Relaxed point defects in AlF3 (Cmcm)

Each is one defect in a periodic cell, named by the atoms that it adds and removes. Nearby atoms may have rearranged, and its site needn't be the most stable one. Unless it was free, the lattice is the bulk crystal's, which may come from another functional.

One interstitial Cl atom (Al18ClF54, atomic moments summing to 0.8 μB), relaxed in r2SCAN:
73
Lattice="3.4633 -5.9679 -7.0835 3.4633 5.9679 -7.0835 6.9266 0 7.0835" pbc="T T T"
F 6.93 0.318 -12.405
F 5.653 -1.258 -10.856
Al 6.922 0.001 -10.632
F 5.645 1.25 -10.421
F 8.182 1.262 -10.394
F 5.013 -2.711 -8.862
F 6.919 -0.328 -8.861
F 5.386 3.243 -8.866
F 4.731 -4.709 -7.318
F 6.929 -3.427 -7.327
F 5.647 1.245 -7.31
F 8.205 1.246 -7.313
Al 5.189 -2.979 -7.093
Al 6.926 -0.002 -7.092
Al 5.192 2.973 -7.096
F 5.654 -1.256 -6.871
F 8.201 -1.256 -6.878
F 6.927 3.387 -6.853
F 4.711 4.691 -6.895
F 3.462 -2.553 -6.843
F 5.378 -3.245 -5.322
F 8.481 -3.239 -5.321
F 6.927 0.321 -5.321
F 5.005 2.712 -5.32
F 8.848 2.713 -5.321
F 3.464 -2.553 -3.8
F 10.393 -2.553 -3.796
F 5.651 -1.253 -3.767
F 8.207 -1.251 -3.77
F 6.926 3.422 -3.797
F 4.726 4.703 -3.752
Al 6.929 -0.004 -3.55
Al 5.195 -2.984 -3.546
Al 8.66 -2.981 -3.544
Al 5.191 2.976 -3.549
Al 8.663 2.977 -3.548
F 9.135 -4.703 -3.31
F 6.928 -3.394 -3.284
F 5.658 1.254 -3.329
F 8.2 1.254 -3.333
F 3.462 2.544 -3.298
F 10.391 2.546 -3.302
F 5.003 -2.714 -1.779
F 8.852 -2.702 -1.775
F 6.938 -0.322 -1.781
F 8.465 3.248 -1.779
F 5.384 3.253 -1.779
F 6.931 -3.428 -0.257
F 10.388 2.54 -0.259
F 9.117 -4.714 -0.226
F 5.663 1.258 -0.234
F 8.204 1.252 -0.221
Al 5.199 -2.994 -0.012
Al 8.658 -2.985 -0.008
Al 6.933 -0.005 -0.007
Al 5.204 2.988 -0.009
Al 8.661 2.981 -0.008
F 5.681 -1.274 0.19
F 8.209 -1.256 0.215
F 6.932 3.416 0.24
F 9.109 4.711 0.207
F 8.468 -3.257 1.762
Cl 3.464 0.114 1.788
F 6.925 0.319 1.765
F 8.851 2.711 1.763
F 5.661 -1.262 3.329
F 8.202 -1.257 3.317
Al 8.659 -2.987 3.532
Al 6.931 0.002 3.536
Al 8.66 2.983 3.533
F 8.208 1.253 3.753
F 6.926 -0.324 5.304
Al 6.923 -0.004 7.074

One interstitial Cl atom (Al48ClF144, charge -1), relaxed in r2SCAN:
193
Lattice="0 11.9358 -7.0835 0 11.9358 7.0835 13.8531 0 -7.0835" pbc="T T T"
F 10.39 9.385 -10.877
F 12.583 10.675 -10.843
Al 12.12 8.946 -10.624
Al 12.121 14.917 -10.622
F 8.195 13.188 -10.412
F 12.583 13.187 -10.411
F 10.39 14.479 -10.384
F 8.839 9.2 -8.863
F 11.939 9.2 -8.862
F 6.902 11.61 -8.864
F 8.459 15.197 -8.866
F 12.319 15.196 -8.864
F 10.39 17.583 -8.861
F 10.39 14.537 -7.374
F 9.102 7.204 -7.303
F 11.677 7.204 -7.303
F 6.92 8.493 -7.335
F 5.637 13.183 -7.302
F 8.156 13.212 -7.349
F 12.623 13.213 -7.348
F 3.464 14.488 -7.329
F 9.119 19.157 -7.296
F 11.661 19.157 -7.295
Al 12.122 2.983 -7.086
Al 10.39 5.968 -7.082
Al 8.662 8.948 -7.079
Al 12.118 8.948 -7.078
Al 5.201 8.951 -7.084
Al 6.939 11.934 -7.077
Al 13.839 11.934 -7.076
Al 5.201 14.911 -7.085
Al 8.666 14.905 -7.08
Al 12.113 14.906 -7.078
Al 10.389 17.892 -7.086
Al 12.121 20.881 -7.085
F 9.12 4.707 -6.856
F 11.66 4.707 -6.856
F 10.39 9.318 -6.866
F 8.146 10.641 -6.906
F 12.633 10.64 -6.906
F 1.279 10.673 -6.859
F 5.637 10.677 -6.874
F 6.917 15.36 -6.857
F 9.106 16.658 -6.886
F 11.672 16.658 -6.886
F 12.584 22.611 -6.866
F 3.464 9.375 -6.836
F 8.843 2.71 -5.313
F 11.937 2.71 -5.312
F 3.462 6.287 -5.312
F 10.39 6.293 -5.313
F 1.548 8.675 -5.312
F 5.385 8.678 -5.313
F 8.457 8.666 -5.314
F 12.324 8.666 -5.313
Cl 10.39 12.09 -5.312
F 0.004 12.25 -5.312
F 6.899 12.258 -5.313
F 1.928 14.653 -5.312
F 5.008 14.654 -5.313
F 8.798 14.728 -5.312
F 11.982 14.728 -5.311
F 10.39 18.216 -5.313
F 8.467 20.62 -5.314
F 12.313 20.619 -5.313
F 6.922 3.412 -3.795
F 2.195 4.709 -3.758
F 4.74 4.714 -3.763
F 9.12 4.707 -3.771
F 11.66 4.706 -3.77
F 10.39 9.318 -3.761
F 3.464 9.375 -3.789
F 1.277 10.673 -3.767
F 5.64 10.677 -3.756
F 0.004 15.346 -3.794
F 6.917 15.363 -3.768
F 2.187 16.649 -3.763
F 4.733 16.645 -3.759
F 8.196 22.611 -3.762
F 8.147 10.642 -3.723
F 12.634 10.641 -3.721
F 9.106 16.66 -3.741
F 11.674 16.659 -3.741
Al 5.193 2.983 -3.543
Al 8.658 2.982 -3.539
Al 3.463 5.964 -3.542
Al 10.39 5.969 -3.544
Al 1.734 8.946 -3.542
Al 8.662 8.949 -3.549
Al 12.118 8.949 -3.548
Al 5.202 8.951 -3.542
Al 0.004 11.932 -3.538
Al 6.941 11.935 -3.549
Al 13.841 11.934 -3.548
Al 1.734 14.917 -3.543
Al 5.202 14.912 -3.54
Al 8.666 14.907 -3.546
Al 12.114 14.906 -3.544
Al 3.464 17.899 -3.542
Al 10.39 17.892 -3.539
Al 5.193 20.881 -3.543
Al 8.659 20.881 -3.541
Al 6.922 23.867 -3.54
F 5.647 1.254 -3.332
F 2.187 7.215 -3.322
F 4.732 7.22 -3.323
F 9.104 7.205 -3.323
F 11.677 7.205 -3.323
F 0.004 8.515 -3.302
F 6.921 8.494 -3.291
F 1.28 13.189 -3.332
F 5.638 13.184 -3.324
F 8.156 13.214 -3.275
F 12.624 13.213 -3.274
F 3.464 14.488 -3.297
F 2.196 19.155 -3.322
F 4.74 19.151 -3.324
F 9.119 19.157 -3.33
F 11.661 19.157 -3.329
F 6.923 20.45 -3.303
F 10.39 14.54 -3.25
F 5.376 3.249 -1.777
F 1.551 3.25 -1.765
F 3.464 5.642 -1.771
F 1.924 9.212 -1.774
F 5.002 9.213 -1.768
F 8.84 9.202 -1.765
F 11.94 9.201 -1.763
F 0.027 11.611 -1.78
F 6.901 11.611 -1.762
F 1.551 15.185 -1.776
F 5.376 15.185 -1.765
F 8.459 15.2 -1.76
F 12.32 15.199 -1.759
F 3.463 17.577 -1.771
F 10.39 17.583 -1.765
F 1.924 21.147 -1.768
F 5.002 21.147 -1.775
F 0.007 8.493 -0.252
F 1.28 1.254 -0.208
F 2.195 7.219 -0.217
F 4.74 7.216 -0.218
F 6.923 8.516 -0.241
F 1.289 13.183 -0.216
F 5.647 13.189 -0.209
F 8.196 13.188 -0.213
F 12.585 13.188 -0.212
F 3.463 14.488 -0.245
F 10.39 14.48 -0.242
F 2.187 19.151 -0.216
F 4.731 19.155 -0.219
F 0.004 20.45 -0.24
Al 1.734 2.983 0.002
Al 3.465 5.964 0
Al 5.193 8.947 0
Al 8.66 8.947 -0.003
Al 1.725 8.95 0
Al 6.924 11.932 -0.004
Al 1.725 14.912 -0.001
Al 5.192 14.918 0.001
Al 8.658 14.918 -0.003
Al 3.463 17.899 0
Al 1.734 20.882 0.001
Al 0.004 23.867 -0.002
F 2.188 4.714 0.22
F 4.732 4.708 0.215
F 3.463 9.375 0.248
F 1.287 10.677 0.213
F 5.65 10.673 0.224
F 8.198 10.676 0.216
F 0.009 15.361 0.228
F 2.194 16.645 0.216
F 4.74 16.649 0.22
F 0.005 3.412 0.254
F 10.39 9.386 0.251
F 6.922 15.347 0.253
F 3.466 6.287 1.771
F 1.543 8.679 1.771
F 5.38 8.674 1.77
F 6.923 12.25 1.77
F 0.027 12.257 1.771
F 1.92 14.653 1.772
F 4.999 14.653 1.771
F 3.463 9.374 3.294
F 1.289 10.677 3.33
F 5.648 10.673 3.315
F 0.01 15.361 3.317
Al 1.726 8.951 3.542
Al 1.726 14.912 3.544
F 0.007 8.493 3.792
F 1.29 13.183 3.762
F 3.464 14.488 3.787
F 0.025 11.611 5.322

One interstitial Cl atom (Al48ClF144, charge +1, atomic moments summing to 1.7 μB), relaxed in r2SCAN:
193
Lattice="0 11.9358 -7.0835 0 11.9358 7.0835 13.8531 0 -7.0835" pbc="T T T"
F 13.847 12.262 -12.393
F 10.39 9.384 -10.854
F 13.85 15.35 -10.863
F 12.577 10.683 -10.826
Al 12.124 8.951 -10.629
Al 12.123 14.919 -10.629
F 13.85 8.524 -10.366
F 8.204 13.189 -10.389
F 12.577 13.189 -10.389
F 10.39 14.488 -10.363
F 8.85 9.222 -8.837
F 11.929 9.221 -8.838
F 6.936 11.619 -8.838
F 13.847 11.619 -8.839
F 8.475 15.183 -8.84
F 12.304 15.184 -8.841
F 10.39 17.588 -8.85
F 9.123 7.209 -7.305
F 11.656 7.209 -7.304
F 6.914 8.523 -7.333
F 5.646 13.203 -7.308
F 8.214 13.185 -7.291
F 12.565 13.185 -7.294
F 10.389 14.471 -7.326
F 9.114 19.171 -7.305
F 11.666 19.17 -7.305
F 13.847 20.458 -7.334
Al 12.122 2.972 -7.083
Al 10.39 5.936 -7.082
Al 5.168 8.939 -7.082
Al 8.628 8.899 -7.09
Al 12.151 8.899 -7.09
Al 6.864 11.936 -7.082
Cl 10.389 11.939 -7.065
Al 5.168 14.934 -7.084
Al 8.627 14.974 -7.075
Al 12.152 14.974 -7.076
Al 10.39 17.937 -7.085
Al 12.122 20.9 -7.083
F 9.114 4.702 -6.861
F 11.666 4.703 -6.862
F 1.269 10.681 -6.864
F 5.647 10.67 -6.858
F 8.214 10.688 -6.87
F 12.564 10.688 -6.873
F 9.123 16.664 -6.862
F 11.656 16.663 -6.862
F 12.578 22.622 -6.862
F 13.847 3.415 -6.832
F 3.453 9.385 -6.831
F 10.39 9.401 -6.839
F 6.914 15.351 -6.833
F 8.854 2.708 -5.308
F 11.927 2.708 -5.309
F 3.466 6.293 -5.312
F 10.389 6.285 -5.317
F 1.531 8.687 -5.309
F 5.383 8.68 -5.316
F 8.475 8.688 -5.326
F 12.305 8.69 -5.326
F 6.932 12.254 -5.327
F 13.844 12.254 -5.328
F 1.915 14.649 -5.311
F 5.001 14.651 -5.317
F 8.851 14.653 -5.328
F 11.929 14.65 -5.329
F 10.389 18.24 -5.312
F 8.472 20.624 -5.311
F 12.309 20.624 -5.311
F 6.93 3.414 -3.78
F 2.19 4.712 -3.763
F 4.737 4.712 -3.761
F 9.118 4.71 -3.753
F 11.662 4.71 -3.755
F 3.463 9.385 -3.79
F 10.389 9.385 -3.804
F 1.271 10.682 -3.75
F 5.657 10.68 -3.769
F 8.203 10.683 -3.777
F 12.575 10.684 -3.777
F 13.85 15.349 -3.8
F 6.929 15.35 -3.8
F 2.19 16.647 -3.761
F 4.736 16.648 -3.762
F 9.116 16.649 -3.769
F 11.661 16.647 -3.772
F 8.203 22.619 -3.743
Al 5.193 2.986 -3.541
Al 8.657 2.983 -3.546
Al 3.464 5.968 -3.541
Al 10.39 5.968 -3.542
Al 1.734 8.951 -3.54
Al 5.193 8.95 -3.541
Al 8.656 8.953 -3.537
Al 12.123 8.954 -3.537
Al 0.004 11.937 -3.546
Al 6.923 11.935 -3.537
Al 1.734 14.921 -3.541
Al 5.193 14.922 -3.542
Al 8.655 14.923 -3.537
Al 12.124 14.922 -3.538
Al 3.463 17.904 -3.541
Al 10.39 17.904 -3.542
Al 5.193 20.886 -3.54
Al 8.655 20.886 -3.545
F 5.658 1.256 -3.312
F 2.191 7.225 -3.32
F 4.737 7.225 -3.321
F 9.118 7.226 -3.329
F 11.661 7.227 -3.33
F 6.93 8.522 -3.302
F 13.85 8.523 -3.303
F 1.27 13.192 -3.313
F 5.657 13.191 -3.332
F 8.203 13.19 -3.341
F 12.576 13.189 -3.34
F 3.464 14.487 -3.293
F 10.389 14.489 -3.312
F 2.19 19.161 -3.321
F 4.737 19.16 -3.32
F 9.117 19.161 -3.312
F 11.663 19.161 -3.313
F 6.93 20.458 -3.281
F 1.531 3.25 -1.774
F 5.382 3.256 -1.766
F 3.465 5.643 -1.77
F 1.927 9.222 -1.765
F 5.011 9.224 -1.771
F 8.852 9.229 -1.774
F 11.927 9.229 -1.774
F 6.933 11.611 -1.773
F 13.847 11.611 -1.774
F 1.544 15.192 -1.766
F 5.395 15.185 -1.773
F 8.471 15.185 -1.772
F 12.307 15.185 -1.773
F 3.462 17.579 -1.77
F 10.39 17.568 -1.771
F 1.915 21.159 -1.771
F 4.999 21.158 -1.765
F 3.453 2.552 -0.252
F 6.933 8.523 -0.25
F 3.473 14.488 -0.252
F 1.269 1.257 -0.219
F 2.188 7.218 -0.222
F 4.735 7.228 -0.217
F 0.012 8.523 -0.25
F 1.28 13.203 -0.224
F 5.658 13.191 -0.219
F 8.202 13.187 -0.22
F 12.578 13.187 -0.22
F 10.39 14.487 -0.249
F 2.191 19.162 -0.216
F 4.737 19.154 -0.222
Al 0.001 0.001 0
Al 1.722 2.986 0
Al 3.463 5.969 0
Al 1.758 8.94 0.002
Al 5.204 8.952 0.001
Al 8.658 8.965 0
Al 0.062 11.937 0
Al 6.926 11.936 0.001
Al 1.758 14.933 -0.001
Al 5.204 14.921 0
Al 8.658 14.908 0.001
Al 3.464 17.904 0
Al 1.722 20.887 0.001
F 2.191 4.711 0.218
F 4.737 4.719 0.223
F 10.39 9.386 0.249
F 1.279 10.67 0.226
F 5.658 10.681 0.22
F 8.202 10.687 0.221
F 4.736 16.646 0.218
F 2.189 16.654 0.223
F 3.473 9.386 0.253
F 6.933 15.35 0.251
F 0.013 15.351 0.25
F 3.461 6.294 1.771
F 1.544 8.681 1.768
F 5.396 8.687 1.775
F 6.932 12.262 1.775
F 5.012 14.649 1.773
F 1.927 14.651 1.766
F 3.464 9.385 3.293
F 1.268 10.681 3.313
F 5.657 10.682 3.335
Al 1.734 8.951 3.542
Al 0.003 11.935 3.546
Al 6.924 11.938 3.538
Al 1.733 14.921 3.541
F 1.269 13.191 3.75
F 3.463 14.487 3.791

One interstitial Ag atom (AgAl18F54, charge +2, atomic moments summing to 1 μB), relaxed in r2SCAN:
73
Lattice="3.4633 -5.9679 -7.0835 3.4633 5.9679 -7.0835 6.9266 0 7.0835" pbc="T T T"
F 6.989 0.305 -12.422
F 5.657 -1.27 -10.87
Al 6.918 -0.011 -10.62
F 5.651 1.245 -10.423
F 8.192 1.248 -10.403
F 6.911 -0.356 -8.854
F 5.388 3.27 -8.856
F 4.998 -2.747 -8.85
F 4.872 -4.774 -7.299
F 6.912 -3.449 -7.319
F 5.644 1.23 -7.329
F 8.19 1.228 -7.333
Al 5.165 -2.92 -7.082
Al 8.656 -2.924 -7.069
Al 6.917 -0.009 -7.092
Al 13.816 0 -7.09
Al 5.179 2.908 -7.114
Al 8.669 2.902 -7.1
F 5.643 -1.246 -6.851
F 8.191 -1.246 -6.857
F 6.923 3.432 -6.858
F 4.92 4.789 -6.888
F 3.452 -2.58 -6.832
F 5.383 -3.292 -5.335
F 8.444 -3.288 -5.326
F 6.923 0.335 -5.329
F 8.836 2.726 -5.332
F 4.993 2.751 -5.346
F 3.455 -2.562 -3.798
F 10.381 -2.571 -3.805
F 5.644 -1.269 -3.781
F 8.182 -1.265 -3.755
F 6.914 3.407 -3.803
F 4.747 4.708 -3.752
Al 6.914 -0.008 -3.563
Al 12.11 2.971 -3.564
Al 5.185 -2.993 -3.548
Al 8.652 -2.989 -3.533
Al 5.184 2.974 -3.55
Al 8.65 2.972 -3.535
F 5.623 1.241 -3.351
F 9.112 -4.724 -3.318
F 6.917 -3.427 -3.302
F 8.175 1.251 -3.313
F 3.456 2.543 -3.297
F 10.38 2.55 -3.295
F 4.992 -2.696 -1.762
F 8.843 -2.707 -1.766
F 6.841 -0.319 -1.759
F 5.379 3.193 -1.753
F 8.456 3.27 -1.765
F 6.919 -3.406 -0.266
F 8.133 1.262 -0.256
F 10.387 2.578 -0.27
F 9.147 -4.709 -0.246
F 5.45 1.161 -0.195
Al 8.649 -2.994 -0.007
Ag 3.454 -0.009 0.006
Al 6.946 -0.018 -0.007
Al 8.649 2.975 -0.008
F 8.15 -1.278 0.229
F 5.501 -1.212 0.21
F 9.165 4.688 0.241
F 6.912 3.372 0.255
F 6.862 0.317 1.74
F 8.841 2.68 1.749
F 8.455 -3.28 1.751
F 5.639 -1.257 3.321
F 8.187 -1.263 3.299
Al 6.919 -0.01 3.535
Al 8.648 2.976 3.52
F 8.197 1.238 3.746
F 6.977 -0.336 5.33

One interstitial Ag atom (AgAl48F144, charge +1), relaxed in r2SCAN:
193
Lattice="0 11.9358 -7.0835 0 11.9358 7.0835 13.8531 0 -7.0835" pbc="T T T"
F 13.849 12.264 -12.395
F 10.39 9.385 -10.858
F 13.85 15.35 -10.866
F 12.578 10.684 -10.834
Al 12.125 8.953 -10.631
Al 12.123 14.919 -10.633
F 13.85 8.525 -10.369
F 8.205 13.19 -10.394
F 12.577 13.19 -10.395
F 10.391 14.488 -10.369
F 10.39 17.584 -8.851
F 8.851 9.227 -8.842
F 11.93 9.23 -8.843
F 6.941 11.618 -8.842
F 13.839 11.619 -8.843
F 8.479 15.179 -8.844
F 12.302 15.177 -8.845
F 9.126 7.219 -7.305
F 11.654 7.219 -7.306
F 6.921 8.531 -7.332
F 5.656 13.202 -7.306
F 8.238 13.172 -7.282
F 12.542 13.172 -7.282
F 10.39 14.45 -7.312
F 9.115 19.167 -7.307
F 11.667 19.167 -7.308
F 13.848 20.459 -7.337
Al 12.122 2.976 -7.084
Al 10.39 5.944 -7.084
Al 5.175 8.945 -7.084
Al 8.637 8.914 -7.092
Al 12.143 8.914 -7.093
Al 6.881 11.938 -7.087
Al 5.174 14.932 -7.086
Al 8.635 14.961 -7.083
Al 12.145 14.961 -7.084
Al 10.391 17.93 -7.085
Al 12.123 20.898 -7.085
F 9.115 4.707 -6.864
F 11.666 4.707 -6.865
F 1.27 10.683 -6.867
F 5.657 10.674 -6.858
F 8.236 10.702 -6.864
F 12.544 10.702 -6.864
F 9.126 16.654 -6.86
F 11.656 16.655 -6.863
F 12.579 22.621 -6.864
F 13.848 3.416 -6.835
F 3.457 9.388 -6.834
F 10.39 9.425 -6.838
F 6.922 15.346 -6.834
Ag 10.39 11.984 -6.557
F 8.854 2.709 -5.311
F 11.927 2.71 -5.312
F 3.466 6.294 -5.314
F 10.39 6.287 -5.317
F 1.534 8.689 -5.311
F 5.384 8.683 -5.317
F 8.48 8.696 -5.325
F 12.3 8.694 -5.325
F 6.943 12.256 -5.325
F 13.839 12.256 -5.325
F 1.916 14.65 -5.314
F 8.858 14.633 -5.325
F 11.923 14.635 -5.326
F 5.003 14.653 -5.318
F 10.391 18.238 -5.314
F 8.472 20.623 -5.313
F 12.309 20.622 -5.313
F 6.931 3.415 -3.783
F 2.19 4.713 -3.765
F 4.737 4.712 -3.762
F 9.118 4.711 -3.755
F 11.663 4.711 -3.756
F 3.463 9.387 -3.791
F 10.39 9.395 -3.807
F 1.271 10.684 -3.753
F 5.659 10.682 -3.773
F 8.211 10.689 -3.781
F 12.569 10.689 -3.784
F 6.931 15.349 -3.803
F 13.849 15.348 -3.804
F 2.191 16.647 -3.763
F 4.738 16.65 -3.764
F 9.119 16.647 -3.774
F 11.661 16.647 -3.774
F 8.204 22.619 -3.749
Al 5.195 2.986 -3.544
Al 8.658 2.983 -3.549
Al 3.465 5.97 -3.543
Al 10.39 5.967 -3.543
Al 1.733 8.953 -3.542
Al 5.192 8.952 -3.543
Al 8.656 8.951 -3.537
Al 12.125 8.952 -3.538
Al 0.003 11.938 -3.548
Al 6.92 11.936 -3.536
Al 1.733 14.922 -3.544
Al 5.193 14.924 -3.544
Al 8.654 14.926 -3.536
Al 12.126 14.925 -3.537
Al 3.463 17.906 -3.543
Al 10.391 17.907 -3.543
Al 5.195 20.888 -3.542
Al 8.656 20.887 -3.547
F 5.659 1.257 -3.315
F 2.192 7.227 -3.322
F 4.738 7.226 -3.323
F 9.12 7.228 -3.329
F 11.66 7.229 -3.329
F 6.93 8.526 -3.304
F 13.85 8.527 -3.305
F 1.27 13.192 -3.315
F 5.657 13.193 -3.333
F 8.207 13.189 -3.339
F 12.572 13.187 -3.342
F 3.464 14.489 -3.295
F 10.39 14.482 -3.315
F 2.189 19.162 -3.323
F 4.736 19.163 -3.321
F 9.117 19.161 -3.315
F 11.663 19.162 -3.313
F 6.931 20.459 -3.284
F 1.533 3.252 -1.776
F 5.385 3.254 -1.768
F 3.465 5.645 -1.772
F 1.924 9.225 -1.768
F 5.01 9.226 -1.774
F 8.852 9.23 -1.777
F 11.928 9.232 -1.777
F 6.934 11.61 -1.775
F 13.845 11.61 -1.776
F 1.542 15.192 -1.769
F 5.394 15.186 -1.776
F 8.472 15.188 -1.773
F 12.308 15.186 -1.775
F 3.462 17.58 -1.772
F 10.39 17.572 -1.773
F 1.917 21.16 -1.773
F 5.003 21.162 -1.767
F 3.457 2.552 -0.253
F 6.932 8.524 -0.253
F 3.47 14.488 -0.253
F 10.39 14.489 -0.252
F 1.269 1.257 -0.223
F 2.188 7.222 -0.222
F 4.734 7.229 -0.22
F 0.006 8.531 -0.249
F 1.27 13.203 -0.226
F 5.657 13.191 -0.222
F 8.201 13.189 -0.223
F 12.578 13.189 -0.223
F 2.192 19.164 -0.219
F 4.739 19.158 -0.223
Al 0 0.002 -0.001
Al 1.724 2.986 -0.002
Al 3.463 5.97 -0.001
Al 1.752 8.944 0
Al 5.203 8.954 -0.001
Al 8.658 8.963 -0.001
Al 0.046 11.938 -0.004
Al 6.927 11.937 0
Al 1.752 14.932 -0.003
Al 5.203 14.921 -0.002
Al 8.658 14.912 0
Al 3.464 17.906 -0.001
Al 1.725 20.889 -0.001
F 2.192 4.711 0.216
F 4.739 4.718 0.219
F 3.47 9.388 0.25
F 10.391 9.385 0.246
F 1.271 10.675 0.223
F 5.658 10.683 0.218
F 8.203 10.686 0.219
F 0.006 15.346 0.249
F 6.932 15.351 0.249
F 4.735 16.646 0.215
F 2.189 16.654 0.219
F 3.462 6.295 1.769
F 1.544 8.684 1.767
F 5.394 8.688 1.772
F 6.932 12.264 1.772
F 1.925 14.651 1.765
F 5.012 14.651 1.77
F 3.465 9.387 3.292
F 1.268 10.682 3.312
F 5.658 10.683 3.331
Al 1.736 8.952 3.541
Al 0.007 11.936 3.546
Al 6.925 11.938 3.536
Al 1.735 14.924 3.539
F 1.27 13.193 3.751
F 3.464 14.489 3.789

One interstitial Ag atom (AgAl48F144, charge -1), relaxed in r2SCAN:
193
Lattice="0 11.9358 -7.0835 0 11.9358 7.0835 13.8531 0 -7.0835" pbc="T T T"
F 10.39 9.391 -10.878
F 12.582 10.681 -10.845
Al 12.12 8.952 -10.625
Al 12.12 14.919 -10.624
F 8.195 13.192 -10.409
F 12.583 13.19 -10.408
F 10.39 14.482 -10.38
F 8.84 9.202 -8.864
F 11.942 9.206 -8.862
F 6.896 11.611 -8.866
F 8.456 15.21 -8.869
F 12.324 15.206 -8.867
F 10.388 17.582 -8.86
F 8.145 13.222 -7.359
F 12.635 13.222 -7.352
F 10.39 14.55 -7.38
F 9.099 7.2 -7.306
F 11.68 7.2 -7.311
F 6.914 8.491 -7.34
F 5.628 13.188 -7.307
F 3.462 14.494 -7.332
F 9.12 19.163 -7.297
F 11.661 19.163 -7.299
Al 12.121 2.985 -7.086
Al 10.39 5.969 -7.083
Al 8.655 8.941 -7.083
Al 12.127 8.939 -7.082
Al 5.199 8.953 -7.086
Al 6.926 11.939 -7.082
Al 5.199 14.917 -7.087
Al 8.66 14.919 -7.087
Al 12.12 14.92 -7.085
Al 10.39 17.899 -7.087
Al 12.12 20.888 -7.087
F 9.122 4.707 -6.853
F 11.66 4.708 -6.855
F 10.391 9.308 -6.867
F 8.137 10.64 -6.909
F 12.647 10.638 -6.901
F 1.278 10.678 -6.859
F 5.631 10.681 -6.874
F 6.914 15.369 -6.855
F 9.105 16.667 -6.882
F 11.677 16.668 -6.885
F 12.583 22.616 -6.866
F 3.462 9.377 -6.835
F 8.847 2.708 -5.314
F 11.934 2.709 -5.313
F 3.462 6.292 -5.313
F 10.392 6.298 -5.314
F 1.545 8.677 -5.313
F 5.384 8.68 -5.314
F 8.449 8.659 -5.315
F 12.331 8.652 -5.314
Ag 10.39 12.033 -5.311
F 0.003 12.256 -5.313
F 6.884 12.265 -5.314
F 1.928 14.655 -5.313
F 5.005 14.658 -5.314
F 8.798 14.731 -5.313
F 11.979 14.735 -5.312
F 10.392 18.223 -5.314
F 8.469 20.625 -5.315
F 12.313 20.624 -5.314
F 6.923 3.415 -3.799
F 2.196 4.713 -3.761
F 4.74 4.719 -3.764
F 9.121 4.708 -3.775
F 11.659 4.707 -3.773
F 10.391 9.307 -3.763
F 3.462 9.377 -3.792
F 1.276 10.677 -3.769
F 5.631 10.682 -3.758
F 0.003 15.35 -3.798
F 6.913 15.372 -3.772
F 4.732 16.649 -3.761
F 2.187 16.653 -3.765
F 8.198 22.616 -3.762
F 8.137 10.641 -3.722
F 12.647 10.639 -3.727
F 9.104 16.669 -3.746
F 11.677 16.669 -3.743
Al 6.923 0 -3.541
Al 5.195 2.987 -3.544
Al 8.659 2.985 -3.541
Al 3.463 5.968 -3.543
Al 10.391 5.969 -3.544
Al 8.655 8.941 -3.546
Al 12.127 8.94 -3.546
Al 1.733 8.95 -3.543
Al 5.199 8.954 -3.543
Al 0.002 11.936 -3.54
Al 6.927 11.94 -3.547
Al 1.732 14.922 -3.544
Al 5.198 14.918 -3.542
Al 8.659 14.922 -3.541
Al 12.12 14.92 -3.54
Al 3.465 17.903 -3.543
Al 10.39 17.9 -3.54
Al 5.195 20.885 -3.544
Al 8.66 20.887 -3.542
F 5.648 1.258 -3.332
F 2.186 7.219 -3.323
F 4.73 7.223 -3.323
F 9.1 7.201 -3.32
F 11.681 7.2 -3.317
F 0.003 8.519 -3.302
F 6.915 8.491 -3.288
F 1.278 13.193 -3.331
F 5.628 13.189 -3.322
F 8.144 13.225 -3.267
F 12.636 13.222 -3.271
F 3.462 14.494 -3.296
F 2.198 19.158 -3.322
F 4.742 19.154 -3.324
F 9.119 19.162 -3.33
F 11.66 19.164 -3.327
F 6.924 20.455 -3.302
F 10.389 14.554 -3.245
F 1.548 3.258 -1.766
F 5.379 3.256 -1.777
F 3.464 5.645 -1.772
F 1.927 9.215 -1.776
F 5.001 9.217 -1.769
F 8.841 9.204 -1.766
F 11.942 9.206 -1.765
F 0.029 11.611 -1.781
F 6.894 11.612 -1.763
F 1.548 15.193 -1.777
F 5.379 15.191 -1.767
F 8.455 15.214 -1.759
F 12.325 15.21 -1.758
F 3.463 17.58 -1.772
F 10.389 17.583 -1.767
F 1.927 21.151 -1.768
F 5.001 21.152 -1.776
F 0.014 8.49 -0.258
F 1.278 1.258 -0.212
F 2.198 7.222 -0.219
F 4.742 7.219 -0.22
F 6.925 8.52 -0.244
F 1.299 13.189 -0.225
F 5.648 13.194 -0.211
F 8.196 13.192 -0.22
F 12.584 13.191 -0.216
F 3.465 14.495 -0.248
F 10.39 14.482 -0.248
F 2.185 19.154 -0.218
F 4.729 19.159 -0.221
F 0.003 20.454 -0.243
Al 1.733 2.987 0
Al 3.466 5.968 -0.001
Al 1.729 8.953 -0.002
Al 5.196 8.95 -0.001
Al 8.661 8.953 -0.004
Al 0.002 11.939 0.003
Al 6.924 11.936 -0.005
Al 1.729 14.917 -0.002
Al 5.195 14.922 0
Al 8.66 14.92 -0.003
Al 3.462 17.903 -0.001
Al 1.733 20.885 0
F 2.188 4.718 0.22
F 4.732 4.713 0.215
F 3.466 9.377 0.248
F 10.391 9.392 0.25
F 1.298 10.682 0.209
F 5.652 10.677 0.225
F 8.199 10.682 0.214
F 0.013 15.37 0.23
F 2.195 16.649 0.217
F 4.74 16.654 0.219
F 0.004 3.415 0.256
F 6.924 15.351 0.255
F 3.466 6.292 1.77
F 1.544 8.682 1.77
F 5.384 8.675 1.769
F 0.05 12.266 1.77
F 6.925 12.256 1.769
F 1.922 14.655 1.77
F 5 14.657 1.77
F 3.466 9.376 3.291
F 1.3 10.682 3.332
F 5.65 10.677 3.311
F 0.013 15.369 3.312
Al 1.729 8.954 3.542
Al 0.003 11.939 3.537
Al 1.729 14.917 3.543
F 0.014 8.491 3.795
F 1.299 13.189 3.768
F 3.466 14.495 3.787
F 0.028 11.611 5.321
Al 0.003 11.936 7.08
